Relaxed structures from a DFT study of these cases:
- an O vacancy with added 2 F near the interface of monoclinic HfO2(001) on amorphous SiO2
- an O vacancy near the interface of monoclinic HfO2(001) on amorphous SiO2

They can include metastable forms and reference structures, such as a clean host or a free molecule. Learned potentials proposed many of the starting structures, and made any amorphous part.

A periodic cell (FHf50O178Si39, charge +1), relaxed in r2SCAN:
268
Lattice="11.4649 0 0 0.1224 11.5557 0 0 0 26.6217" pbc="T T T"
O 10.484 1.794 0.117
O 0.48 4.061 0.075
O 2.865 8.625 0.111
O 7.907 8.806 0.117
O 3.436 11.31 0.091
O 1.139 6.727 0.196
O 6.147 4.143 0.307
O 2.768 2.277 0.515
O 9.61 5.297 0.524
O 0.568 9.295 0.505
O 7.443 0.224 0.641
Hf 5.654 11.388 0.699
O 5.404 6.975 0.795
Hf 3.489 6.763 1.016
Hf 9.97 8.995 0.977
Hf 0.768 2.216 1.229
Hf 7.751 4.473 1.255
Hf 9.12 0.767 1.415
Hf 4.709 3.172 1.389
Hf 0.101 5.566 1.589
Hf 2.387 10.087 1.557
Hf 6.794 7.962 1.683
O 1.171 0.295 1.781
O 8.289 2.661 1.809
O 3.59 4.865 1.765
O 5.826 9.702 1.89
O 10.611 7.339 2.008
O 5.458 1.426 2.369
O 10.114 10.667 2.403
O 7.726 6.146 2.474
O 0.893 3.758 2.555
O 3.269 8.341 2.586
O 10.796 1.73 2.748
O 8.586 8.65 2.729
O 6.277 4 2.831
O 1.678 6.262 2.806
O 3.841 10.951 2.783
O 3.528 2.831 3.242
O 10.303 5.098 3.233
O 8.131 0.543 3.3
O 1.229 9.719 3.283
O 5.872 7.564 3.513
Hf 7.121 2.273 3.698
Hf 2.599 4.593 3.707
Hf 9.469 6.956 3.719
Hf 0.315 11.54 3.665
Hf 4.818 9.333 3.76
Hf 3.952 1.033 4.042
Hf 1.751 7.915 4.145
Hf 8.646 10.283 4.106
Hf 10.838 3.335 4.164
Hf 6.297 5.667 4.183
O 1.916 0.77 4.418
O 8.832 3.028 4.508
O 4.298 5.375 4.484
O 6.632 10.02 4.463
O 11.206 7.538 4.572
O 5.844 1.296 5.046
O 1.289 3.615 5.113
O 8.2 5.911 5.127
O 10.528 10.532 5.056
O 3.627 8.23 5.174
O 11.125 1.452 5.345
O 6.577 3.763 5.398
O 2.038 6.059 5.425
O 8.926 8.368 5.384
O 4.349 10.705 5.362
O 3.573 2.023 5.922
O 1.343 8.947 5.944
O 8.258 11.274 5.943
O 10.476 4.364 5.972
O 5.934 6.566 6.069
Hf 1.567 1.72 6.296
Hf 6.259 10.941 6.309
Hf 8.456 4.04 6.357
Hf 3.905 6.337 6.389
Hf 10.826 8.599 6.354
Hf 9.882 0.4 6.718
Hf 5.295 2.731 6.728
Hf 0.75 5.045 6.799
Hf 7.677 7.326 6.8
Hf 3.09 9.634 6.759
O 2.107 11.421 7.048
O 8.94 2.217 7.136
O 6.685 9.1 7.11
O 4.337 4.512 7.154
O 11.292 6.837 7.248
O 6.187 1.029 7.67
O 1.629 3.335 7.728
O 10.858 10.257 7.658
O 8.55 5.633 7.784
O 3.979 7.932 7.784
O 4.756 10.499 7.948
O 0.074 1.278 7.955
O 6.989 3.61 8.01
O 9.326 8.174 8.047
O 2.419 5.899 8.065
O 8.81 0.069 8.537
O 1.994 9.282 8.546
O 4.259 2.415 8.56
O 11.131 4.693 8.642
O 6.641 7.015 8.705
Hf 7.888 1.859 8.915
Hf 1.06 11.099 8.882
Hf 3.298 4.186 8.993
Hf 5.639 8.784 8.957
Hf 10.203 6.496 9.084
Hf 4.68 0.578 9.295
Hf 0.134 2.877 9.382
Hf 7.071 5.184 9.449
Hf 9.355 9.814 9.364
Hf 2.465 7.524 9.469
O 2.681 0.241 9.668
O 7.367 9.522 9.731
O 9.61 2.438 9.877
O 5.062 4.877 9.885
O 0.495 7.094 9.942
O 11.244 10.092 10.221
O 6.568 0.818 10.265
O 2 3.148 10.325
O 8.933 5.367 10.419
O 4.394 7.716 10.419
O 0.432 0.97 10.538
O 5.113 10.208 10.531
O 7.306 3.277 10.553
O 2.793 5.576 10.674
O 9.645 7.899 10.757
O 4.294 1.592 11.09
O 8.948 10.926 11.145
O 2.08 8.798 11.163
O 11.232 3.847 11.288
Hf 2.287 1.188 11.528
Hf 9.191 3.621 11.608
O 6.682 6.091 11.557
Hf 7.031 10.453 11.605
Hf 4.678 5.884 11.671
Hf 11.529 8.245 11.731
Hf 6.114 2.172 11.813
Hf 10.73 11.523 11.831
Hf 3.858 9.422 11.93
Hf 1.539 4.551 12.059
O 3.018 11.107 12.339
Hf 8.367 7.016 12.4
O 7.469 8.738 12.373
O 4.977 3.824 12.519
O 1.426 6.886 12.608
O 10.968 9.83 12.732
O 9.639 1.643 12.771
O 7.206 0.639 12.874
O 2.518 2.849 12.868
O 3.991 7.667 13.034
O 0.702 0.635 13.118
O 7.604 3.042 13.065
O 9.314 4.953 13.114
O 5.43 10.47 13.116
O 10.434 7.093 13.216
O 3.235 5.365 13.315
O 4.792 1.548 13.614
Si 8.259 1.667 13.638
Si 3.98 3.035 13.569
Si 2.688 6.866 13.641
O 0.444 4.814 13.675
Si 10.545 5.603 13.973
Si 5.037 0.01 14.287
O 1.591 9.82 14.266
O 7.982 6.968 14.408
Si 0.837 11.295 14.463
O 10.786 11.057 15.044
O 3.866 3.412 15.088
O 2.264 7.411 15.103
O 3.915 11.064 15.136
O 8.27 1.593 15.251
O 6.182 0.179 15.403
O 8.969 9.148 15.493
O 10.356 5.439 15.567
Si 1.582 8.818 15.561
O 1.512 0.44 15.695
Si 8.159 7.764 15.798
O 11.493 8.673 15.962
Si 10.334 9.82 16.008
Si 6.965 1.321 16.225
O 6.097 2.696 16.348
Si 4.716 3.55 16.447
O 6.702 8.196 16.374
Si 2.873 11.159 16.357
O 4.877 5.132 16.656
O 2.377 9.64 16.715
O 8.927 6.937 16.998
Si 10.192 5.911 17.108
O 4.627 7.583 17.423
O 10.165 10.381 17.499
O 3.289 0.419 17.614
O 3.743 3.034 17.597
O 0.1 6.627 17.595
O 7.312 0.76 17.694
F 4.977 9.912 17.663
Si 4.222 6.079 17.806
Si 5.938 8.629 17.791
O 2.618 5.954 17.996
O 7.298 9.668 18.136
O 9.989 4.713 18.225
Si 3.2 1.797 18.444
Si 1.233 6.367 18.723
O 1.682 2.1 18.847
Si 7.377 11.13 18.829
Si 10.293 10.725 19.066
O 11.15 0.426 19.241
O 4.944 5.619 19.183
O 6.213 7.91 19.274
O 1.449 7.707 19.594
O 8.809 11.122 19.608
O 4.171 1.684 19.705
Si 10.706 4.411 19.691
O 0.665 5.193 19.686
Si 0.555 1.609 19.89
O 10.929 9.466 19.862
O 6.129 11.314 19.851
Si 5.976 6.512 20.041
O 11.013 2.864 20.072
O 7.339 5.682 20.288
Si 0.878 8.932 20.46
O 1.986 10.124 20.455
Si 4.991 0.714 20.682
O 9.752 4.951 20.887
O 1.331 1.03 21.22
O 5.997 1.656 21.523
Si 8.279 5.14 21.494
O 5.279 6.775 21.484
Si 2.331 11.243 21.587
O 3.949 11.515 21.564
O 5.136 4.121 21.963
O 0.644 8.495 22.013
O 7.697 3.714 22.078
Si 6.255 3.006 22.347
Si 4.956 5.623 22.56
O 8.272 6.272 22.679
O 1.797 10.616 23.018
O 3.488 5.761 23.161
Si 0.812 9.341 23.38
O 5.984 5.757 23.809
O 6.066 2.505 23.895
O 10.831 9.808 23.927
Si 7.341 6.589 23.979
O 10.1 0.666 24.335
O 7 8.133 24.286
O 11.168 2.963 24.433
O 1.688 4.59 24.416
O 8.298 10.317 24.476
O 3.546 1.421 24.593
Si 3.184 5.12 24.615
O 1.365 8.402 24.583
O 10.693 5.492 24.76
Si 9.817 10.711 24.781
Si 4.827 2.419 24.907
O 4.14 3.87 25.015
Si 0.283 4.325 25.082
Si 11.065 1.577 25.207
O 8.112 6.011 25.293
Si 7.25 9.382 25.296
O 1.116 1.058 25.655
O 5.946 10.216 25.72
O 3.386 6.189 25.76
Si 9.65 6.204 25.764
Si 2.748 1.079 25.968
O 10.109 7.715 25.995
Si 1.374 8.21 26.179
O 5.235 1.81 26.379
O 9.953 10.724 26.41

A periodic cell (FHf50O178Si39, charge +2, net moment 1 μB), relaxed in r2SCAN:
268
Lattice="11.4649 0 0 0.1224 11.5557 0 0 0 26.6217" pbc="T T T"
O 0.543 4.074 0.042
O 10.516 1.821 0.065
O 2.923 8.639 0.099
O 7.944 8.84 0.124
O 3.506 11.323 0.127
O 6.008 4.15 0.166
O 1.228 6.723 0.218
O 2.787 2.269 0.518
O 0.606 9.287 0.491
O 7.438 0.272 0.62
O 9.629 5.252 0.573
Hf 5.683 11.351 0.698
O 5.557 6.794 0.818
Hf 3.589 6.759 0.93
Hf 10.011 8.994 0.958
Hf 0.766 2.222 1.214
Hf 7.725 4.52 1.183
Hf 9.138 0.773 1.365
Hf 4.589 3.145 1.455
Hf 0.148 5.578 1.581
Hf 2.409 10.075 1.565
O 8.271 2.731 1.712
O 3.548 4.884 1.747
Hf 6.853 7.959 1.682
O 1.196 0.301 1.773
O 5.826 9.671 1.849
O 10.642 7.344 2.002
O 5.425 1.42 2.362
O 10.119 10.678 2.388
O 0.909 3.751 2.542
O 7.78 6.115 2.464
O 3.297 8.314 2.569
O 10.79 1.737 2.71
O 6.252 4.025 2.736
O 8.611 8.645 2.713
O 3.858 10.927 2.797
O 1.645 6.258 2.859
O 8.143 0.577 3.256
O 3.508 2.832 3.254
O 10.359 5.119 3.253
O 1.25 9.72 3.279
O 5.922 7.571 3.5
Hf 0.325 11.546 3.646
Hf 7.119 2.292 3.652
Hf 2.582 4.621 3.73
Hf 9.507 6.956 3.716
Hf 4.832 9.316 3.758
Hf 3.961 1.013 4.05
Hf 10.845 3.341 4.146
Hf 1.768 7.919 4.145
Hf 8.662 10.301 4.079
Hf 6.312 5.665 4.165
O 1.926 0.763 4.411
O 6.646 10.045 4.423
O 8.83 3.048 4.458
O 4.311 5.388 4.454
O 11.228 7.558 4.573
O 5.865 1.31 5.019
O 10.546 10.534 5.04
O 1.295 3.618 5.107
O 8.218 5.917 5.111
O 3.651 8.234 5.168
O 11.137 1.455 5.318
O 6.58 3.771 5.342
O 2.059 6.055 5.428
O 8.939 8.379 5.362
O 4.368 10.705 5.36
O 3.588 2.008 5.919
O 8.277 11.281 5.911
O 10.484 4.353 5.966
O 5.954 6.56 6.05
O 1.369 8.936 5.965
Hf 1.578 1.717 6.285
Hf 8.465 4.049 6.329
Hf 10.838 8.61 6.346
Hf 6.282 10.945 6.292
Hf 3.929 6.34 6.375
Hf 9.896 0.408 6.699
Hf 5.318 2.73 6.702
Hf 0.755 5.043 6.793
Hf 7.698 7.333 6.778
Hf 3.111 9.639 6.765
O 2.116 11.415 7.04
O 8.951 2.224 7.103
O 4.348 4.506 7.121
O 6.689 9.1 7.079
O 11.304 6.838 7.234
O 6.207 1.029 7.645
O 1.648 3.334 7.711
O 10.882 10.267 7.653
O 8.566 5.637 7.764
O 3.995 7.927 7.776
O 0.087 1.285 7.937
O 4.777 10.502 7.941
O 7 3.619 7.972
O 2.438 5.897 8.048
O 9.343 8.189 8.016
O 8.828 0.084 8.507
O 4.295 2.421 8.544
O 11.159 4.7 8.644
O 2.041 9.295 8.6
O 6.665 7.029 8.69
Hf 7.907 1.869 8.891
Hf 5.664 8.793 8.943
Hf 1.074 11.11 8.878
Hf 3.323 4.176 8.96
Hf 10.223 6.511 9.069
Hf 4.701 0.584 9.282
Hf 9.377 9.828 9.343
Hf 0.152 2.873 9.369
Hf 7.095 5.192 9.426
Hf 2.479 7.492 9.441
O 2.699 0.262 9.643
O 7.388 9.563 9.69
O 9.629 2.439 9.864
O 5.073 4.897 9.856
O 0.505 7.114 9.934
O 6.589 0.842 10.246
O 11.271 10.096 10.228
O 2.039 3.126 10.293
O 8.961 5.377 10.398
O 4.399 7.728 10.42
O 0.452 0.972 10.53
O 7.322 3.294 10.522
O 5.148 10.218 10.517
O 2.789 5.577 10.647
O 9.633 7.944 10.701
O 4.317 1.579 11.09
O 8.972 10.973 11.111
O 2.095 8.758 11.201
O 11.274 3.798 11.295
Hf 2.312 1.164 11.523
O 6.702 6.09 11.529
Hf 9.215 3.637 11.594
Hf 4.706 5.903 11.643
Hf 7.074 10.49 11.578
Hf 11.472 8.346 11.698
Hf 10.609 0.033 11.849
Hf 6.128 2.204 11.789
Hf 1.606 4.493 11.991
Hf 3.965 9.441 11.957
O 7.464 8.759 12.331
O 2.99 11.051 12.28
Hf 8.372 7.045 12.378
O 4.966 3.839 12.501
O 1.532 7.214 12.596
O 10.931 9.895 12.744
O 9.635 1.676 12.812
O 7.21 0.691 12.872
O 2.531 2.843 12.863
O 7.608 3.098 13.035
O 0.721 0.666 13.131
O 9.413 4.948 13.082
O 10.454 7.148 13.138
O 4.11 7.697 13.071
O 5.466 10.511 13.088
O 3.218 5.439 13.231
O 4.771 1.564 13.63
Si 3.992 3.048 13.571
O 0.582 5.077 13.557
Si 2.771 6.944 13.65
Si 8.24 1.733 13.661
Si 10.603 5.677 13.92
Si 5.056 0.027 14.28
O 8.093 6.95 14.35
O 1.597 9.848 14.279
Si 0.858 11.325 14.479
O 3.853 3.537 15.053
O 2.323 7.435 15.118
O 3.953 10.977 15.093
O 10.82 11.087 15.083
O 8.196 1.713 15.277
O 6.174 0.238 15.401
O 10.469 5.413 15.51
O 8.963 9.169 15.497
Si 1.596 8.831 15.561
O 1.587 0.472 15.685
Si 8.253 7.713 15.756
O 11.504 8.664 15.935
Si 10.346 9.819 15.998
Si 6.889 1.409 16.251
Si 2.925 11.146 16.323
O 5.972 2.749 16.397
O 6.801 7.891 16.409
Si 4.591 3.614 16.487
O 4.784 5.191 16.741
O 2.406 9.645 16.717
O 9.099 6.955 16.941
Si 10.308 5.893 17.058
O 3.526 3.011 17.528
O 0.231 6.582 17.533
O 10.212 10.345 17.501
O 3.469 0.363 17.557
O 4.603 7.742 17.635
O 7.204 0.831 17.721
Si 6.104 8.367 17.774
O 6.326 9.957 17.841
Si 4.257 6.179 17.926
O 2.68 5.995 18.13
O 10.048 4.749 18.219
Si 3.097 1.719 18.384
O 1.521 1.692 18.699
Si 7.03 11.117 18.724
Si 1.261 6.377 18.755
Si 10.058 10.613 19.074
O 5.092 5.675 19.213
O 6.692 7.769 19.177
O 8.464 10.72 19.383
O 10.745 0.397 19.455
O 1.337 7.794 19.553
O 3.994 1.767 19.708
Si 10.741 4.426 19.689
O 0.685 5.234 19.732
Si 0.394 1.492 19.852
O 10.75 9.399 19.91
O 5.942 11.403 19.881
O 11.045 2.873 19.96
Si 6.2 6.497 20.043
O 7.461 5.559 20.357
O 1.802 10.193 20.447
Si 0.737 8.972 20.491
F 3.184 7.521 20.555
Si 4.823 0.809 20.702
O 9.843 4.892 20.958
O 1.179 1.049 21.226
O 5.84 1.725 21.549
O 5.501 6.873 21.474
O 3.675 0.03 21.578
Si 8.374 5.044 21.58
Si 2.194 11.281 21.596
O 5.225 4.232 21.931
O 0.569 8.492 22.033
O 7.762 3.617 22.119
Si 6.254 3.047 22.346
Si 5.027 5.732 22.519
O 8.338 6.154 22.793
O 1.714 10.627 23.032
O 3.534 5.881 23.059
Si 0.777 9.323 23.403
O 5.973 5.812 23.843
O 6.074 2.588 23.907
Si 7.37 6.555 24.041
O 10.806 9.765 23.992
O 10.16 0.673 24.309
O 7.121 8.123 24.304
O 11.363 2.942 24.385
O 1.637 4.878 24.357
Si 3.185 5.249 24.507
O 8.296 10.387 24.493
O 3.634 1.383 24.648
O 1.384 8.384 24.583
O 4.005 3.889 24.848
O 10.592 5.393 24.768
Si 9.826 10.744 24.793
Si 4.814 2.514 24.882
Si 0.323 4.355 25.052
Si 11.14 1.578 25.171
Si 7.287 9.399 25.294
O 8.057 5.959 25.42
O 1.162 1.006 25.659
O 3.522 6.25 25.686
O 5.954 10.19 25.716
Si 9.635 6.153 25.807
Si 2.778 1.057 25.981
O 10.112 7.656 26.018
Si 1.428 8.202 26.18
O 5.296 2.003 26.389
O 9.97 10.762 26.423

A periodic cell (FHf50O178Si39, net moment 1 μB), relaxed in r2SCAN:
268
Lattice="11.4649 0 0 0.1224 11.5557 0 0 0 26.6217" pbc="T T T"
O 0.525 4.079 0.049
O 10.489 1.833 0.097
O 2.878 8.642 0.084
O 7.934 8.844 0.113
O 3.445 11.319 0.082
O 1.166 6.732 0.193
O 6.145 4.163 0.296
O 2.774 2.294 0.506
O 9.643 5.298 0.533
O 0.586 9.31 0.502
O 7.449 0.253 0.619
Hf 5.673 11.407 0.688
O 5.457 7.012 0.754
Hf 3.546 6.782 0.949
Hf 9.993 9.019 0.972
Hf 0.776 2.235 1.217
Hf 7.753 4.495 1.235
Hf 9.12 0.789 1.397
Hf 4.722 3.194 1.38
Hf 2.404 10.099 1.543
Hf 0.132 5.585 1.579
O 3.607 4.899 1.746
Hf 6.823 7.989 1.677
O 1.187 0.314 1.768
O 8.306 2.691 1.801
O 5.854 9.729 1.886
O 10.631 7.357 1.998
O 5.472 1.449 2.358
O 10.129 10.692 2.393
O 0.913 3.774 2.539
O 7.748 6.167 2.461
O 3.29 8.357 2.562
O 10.812 1.75 2.736
O 8.614 8.671 2.721
O 6.293 4.025 2.818
O 1.679 6.277 2.815
O 3.858 10.971 2.769
O 3.545 2.857 3.228
O 10.331 5.12 3.232
O 8.142 0.562 3.282
O 1.247 9.738 3.267
O 5.889 7.583 3.496
Hf 0.213 0.006 3.65
Hf 7.143 2.299 3.684
Hf 2.62 4.622 3.695
Hf 9.495 6.973 3.709
Hf 4.836 9.354 3.744
Hf 3.974 1.056 4.025
Hf 1.774 7.935 4.126
Hf 8.668 10.305 4.094
Hf 10.86 3.356 4.152
Hf 6.32 5.69 4.172
O 1.937 0.791 4.402
O 8.855 3.043 4.5
O 4.322 5.394 4.471
O 6.655 10.034 4.452
O 11.229 7.56 4.56
O 5.867 1.317 5.03
O 10.55 10.553 5.041
O 1.312 3.638 5.097
O 8.224 5.93 5.115
O 3.65 8.25 5.156
O 11.15 1.471 5.334
O 4.373 10.728 5.344
O 6.601 3.783 5.384
O 2.064 6.08 5.413
O 8.951 8.389 5.372
O 3.597 2.045 5.903
O 1.365 8.973 5.918
O 8.281 11.3 5.926
O 10.5 4.382 5.961
O 5.959 6.59 6.054
Hf 1.593 1.738 6.283
Hf 8.481 4.057 6.347
Hf 10.853 8.619 6.341
Hf 6.281 10.961 6.294
Hf 3.929 6.357 6.377
Hf 9.907 0.417 6.707
Hf 5.319 2.749 6.714
Hf 3.109 9.653 6.741
Hf 0.776 5.063 6.785
Hf 7.704 7.346 6.788
O 2.138 11.445 7.035
O 8.971 2.236 7.127
O 4.367 4.532 7.136
O 6.716 9.122 7.096
O 11.318 6.856 7.233
O 10.883 10.276 7.641
O 6.214 1.048 7.654
O 1.655 3.352 7.708
O 8.579 5.652 7.771
O 4.008 7.955 7.766
O 0.102 1.291 7.947
O 4.783 10.519 7.929
O 7.018 3.627 7.995
O 2.448 5.918 8.042
O 9.354 8.193 8.033
O 8.83 0.082 8.519
O 4.282 2.431 8.54
O 2.009 9.298 8.507
O 11.158 4.708 8.624
O 6.67 7.034 8.686
Hf 7.914 1.873 8.903
Hf 5.669 8.806 8.942
Hf 1.09 11.113 8.874
Hf 3.325 4.208 8.977
Hf 10.234 6.515 9.071
Hf 4.707 0.596 9.283
Hf 0.164 2.893 9.371
Hf 7.104 5.205 9.438
Hf 9.384 9.832 9.355
Hf 2.498 7.555 9.455
O 2.71 0.25 9.663
O 7.396 9.535 9.723
O 9.639 2.439 9.867
O 5.098 4.89 9.863
O 0.533 7.102 9.921
O 11.265 10.124 10.202
O 6.595 0.836 10.251
O 2.027 3.173 10.3
O 8.968 5.38 10.406
O 4.434 7.731 10.394
O 0.462 0.989 10.541
O 7.335 3.292 10.536
O 5.139 10.229 10.511
O 2.833 5.599 10.641
O 9.692 7.916 10.731
O 4.321 1.615 11.071
O 2.115 8.84 11.109
O 8.973 10.954 11.136
O 11.257 3.866 11.262
Hf 2.316 1.205 11.526
O 6.718 6.112 11.528
Hf 9.218 3.624 11.593
Hf 4.712 5.916 11.637
Hf 7.064 10.456 11.601
Hf 0.12 8.249 11.711
Hf 6.134 2.191 11.795
Hf 10.756 11.533 11.831
Hf 3.86 9.462 11.902
Hf 1.558 4.588 12.036
Hf 8.42 7.027 12.378
O 7.531 8.755 12.37
O 3.034 11.142 12.353
O 5.009 3.847 12.495
O 1.469 6.876 12.573
O 11.007 9.833 12.711
O 9.645 1.653 12.797
O 2.539 2.883 12.841
O 7.215 0.664 12.879
O 7.611 3.069 13.05
O 4.011 7.712 13.011
O 0.707 0.663 13.138
O 9.358 4.933 13.098
O 5.467 10.497 13.086
O 10.493 7.067 13.173
O 3.291 5.391 13.282
Si 3.995 3.086 13.544
O 4.779 1.582 13.607
Si 8.254 1.702 13.647
Si 2.718 6.884 13.598
O 0.484 4.778 13.666
Si 10.594 5.581 13.944
Si 5.037 0.034 14.242
O 1.603 9.83 14.265
O 8.098 6.942 14.364
Si 0.846 11.303 14.461
O 10.798 11.055 15.045
O 3.861 3.49 15.058
O 2.29 7.408 15.074
O 3.938 11.008 15.085
O 8.207 1.675 15.272
O 6.144 0.24 15.389
O 10.408 5.388 15.547
Si 1.598 8.804 15.537
O 8.947 9.16 15.542
O 1.543 0.426 15.707
Si 8.242 7.695 15.765
O 11.508 8.659 15.94
Si 10.346 9.809 15.993
Si 6.89 1.388 16.23
Si 2.911 11.122 16.311
O 5.996 2.744 16.413
O 6.782 7.859 16.413
Si 4.6 3.587 16.477
O 4.772 5.168 16.735
O 2.426 9.605 16.694
O 9.073 6.955 16.98
Si 10.275 5.884 17.077
O 3.541 2.984 17.528
O 10.243 10.371 17.49
O 3.437 0.329 17.567
O 0.198 6.576 17.55
O 4.584 7.713 17.641
O 7.202 0.797 17.702
Si 6.089 8.329 17.778
Si 4.231 6.149 17.915
O 6.322 9.917 17.852
O 2.651 5.974 18.116
O 10.028 4.737 18.241
Si 3.093 1.697 18.377
O 1.516 1.702 18.699
Si 7.031 11.092 18.709
Si 1.243 6.372 18.755
Si 10.068 10.614 19.062
O 5.05 5.632 19.208
O 6.663 7.719 19.183
O 8.471 10.701 19.366
O 10.741 0.401 19.469
O 1.343 7.79 19.55
O 3.99 1.741 19.703
Si 10.729 4.421 19.704
O 0.668 5.238 19.747
Si 0.398 1.493 19.858
O 10.762 9.398 19.893
O 5.948 11.382 19.87
O 11.048 2.872 19.979
Si 6.162 6.443 20.041
O 7.417 5.49 20.337
O 1.813 10.192 20.44
Si 0.746 8.972 20.485
F 3.19 7.486 20.562
Si 4.835 0.795 20.694
O 9.819 4.882 20.963
O 1.195 1.047 21.222
O 5.868 1.717 21.512
O 5.464 6.823 21.469
O 3.69 0.016 21.575
Si 8.346 5.035 21.577
Si 2.206 11.276 21.597
O 5.221 4.193 21.964
O 0.568 8.497 22.024
O 7.756 3.615 22.158
Si 6.256 3.012 22.372
Si 5.021 5.696 22.55
O 8.309 6.205 22.722
O 1.716 10.624 23.023
O 3.536 5.818 23.103
Si 0.755 9.336 23.398
O 5.996 5.818 23.84
O 6.059 2.491 23.902
O 10.776 9.802 23.937
Si 7.379 6.6 24.009
O 10.124 0.691 24.32
O 7.09 8.16 24.271
O 11.233 2.978 24.409
O 1.697 4.685 24.362
O 8.276 10.399 24.491
O 3.53 1.428 24.581
Si 3.21 5.175 24.561
O 1.339 8.402 24.581
O 10.688 5.49 24.754
Si 9.806 10.754 24.793
Si 4.805 2.432 24.899
O 4.128 3.887 24.942
Si 0.32 4.354 25.061
Si 11.087 1.603 25.198
O 8.122 6.018 25.336
Si 7.264 9.414 25.299
O 1.123 1.058 25.658
O 3.447 6.226 25.706
O 5.935 10.205 25.717
Si 9.674 6.21 25.781
Si 2.755 1.089 25.969
O 10.128 7.722 25.997
Si 1.38 8.215 26.182
O 5.214 1.827 26.368
O 9.973 10.759 26.411
